Relaxed crystal structures

LiInGe2P4 (I-4), relaxed in HSE06:
{"group": "I-4", "cell": {"a": 5.65, "c": 10.722}, "sites": [["Li", "2a", 0, 0, 0], ["In", "2c", 0, 0.5, 0.25], ["Ge", "2b", 0, 0, 0.5], ["Ge", "2d", 0, 0.5, 0.75], ["P", "8g", 0.2729, 0.2386, 0.118]]}

NaAlGe2P4 (I-4), relaxed in HSE06:
{"group": "I-4", "cell": {"a": 5.677, "c": 10.814}, "sites": [["Na", "2a", 0, 0, 0], ["Al", "2c", 0, 0.5, 0.25], ["Ge", "2b", 0, 0, 0.5], ["Ge", "2d", 0, 0.5, 0.75], ["P", "8g", 0.2749, 0.2669, 0.1314]]}

MgCd2Ge3P6 (I-42d), relaxed in HSE06:
{"group": "I-42d", "cell": {"a": 5.759, "c": 32.297}, "sites": [["Mg", "4a", 0, 0, 0], ["Cd", "8c", 0, 0, 0.3324], ["Ge", "4b", 0, 0, 0.5], ["Ge", "8c", 0, 0, 0.1666], ["P", "8d", 0.218, 0.25, 0.125], ["P", "16e", 0.2463, 0.7167, 0.041]]}

Mg2Cd3Ge5P10 (I-4), relaxed in HSE06:
{"group": "I-4", "cell": {"a": 12.876, "c": 10.753}, "sites": [["Cd", "2a", 0, 0, 0], ["Mg", "8g", 0.4, 0.8, 0.0005], ["Cd", "2d", 0, 0.5, 0.75], ["Cd", "8g", 0.1002, 0.2015, 0.252], ["Ge", "2b", 0, 0, 0.5], ["Ge", "8g", 0.4007, 0.7998, 0.4997], ["Ge", "2c", 0, 0.5, 0.25], ["Ge", "8g", 0.1001, 0.1997, 0.7495], ["P", "8g", 0.1631, 0.0438, 0.1264], ["P", "8g", 0.5626, 0.8424, 0.1232], ["P", "8g", 0.9619, 0.6422, 0.1233], ["P", "8g", 0.3622, 0.4424, 0.1228], ["P", "8g", 0.7632, 0.2415, 0.1223]]}

MgGeP2 (Pna21), relaxed in HSE06:
{"group": "Pna2_1", "cell": {"a": 6.743, "b": 8.109, "c": 6.472}, "sites": [["Mg", "4a", 0.0888, 0.6216, 0], ["Ge", "4a", 0.0714, 0.1266, 0.0028], ["P", "4a", 0.0604, 0.1124, 0.3639], ["P", "4a", 0.0992, 0.6392, 0.393]]}

MgCdGe2P4 (Pc), relaxed in HSE06:
{"group": "Pn", "cell": {"a": 6.516, "b": 6.767, "c": 8.096, "beta": 89.98}, "sites": [["Mg", "2a", 0, 0.8383, 0.622], ["Cd", "2a", 0.5017, 0.6609, 0.377], ["Ge", "2a", 0.0009, 0.821, 0.1265], ["Ge", "2a", 0.5007, 0.6795, 0.8732], ["P", "2a", 0.36, 0.8151, 0.1101], ["P", "2a", 0.8599, 0.6925, 0.8871], ["P", "2a", 0.3893, 0.8511, 0.64], ["P", "2a", 0.8959, 0.6499, 0.3618]]}

MgCdGe2P4 (P2221), relaxed in HSE06:
{"group": "P222_1", "cell": {"a": 5.756, "b": 10.715, "c": 5.771}, "sites": [["Mg", "2c", 0, 0.1232, 0.25], ["Cd", "2d", 0.5, 0.372, 0.25], ["Ge", "2c", 0, 0.6253, 0.25], ["Ge", "2d", 0.5, 0.8758, 0.25], ["P", "2a", 0.2816, 0, 0], ["P", "2b", 0.2179, 0.5, 0], ["P", "4e", 0.7536, 0.2471, 0.9672]]}
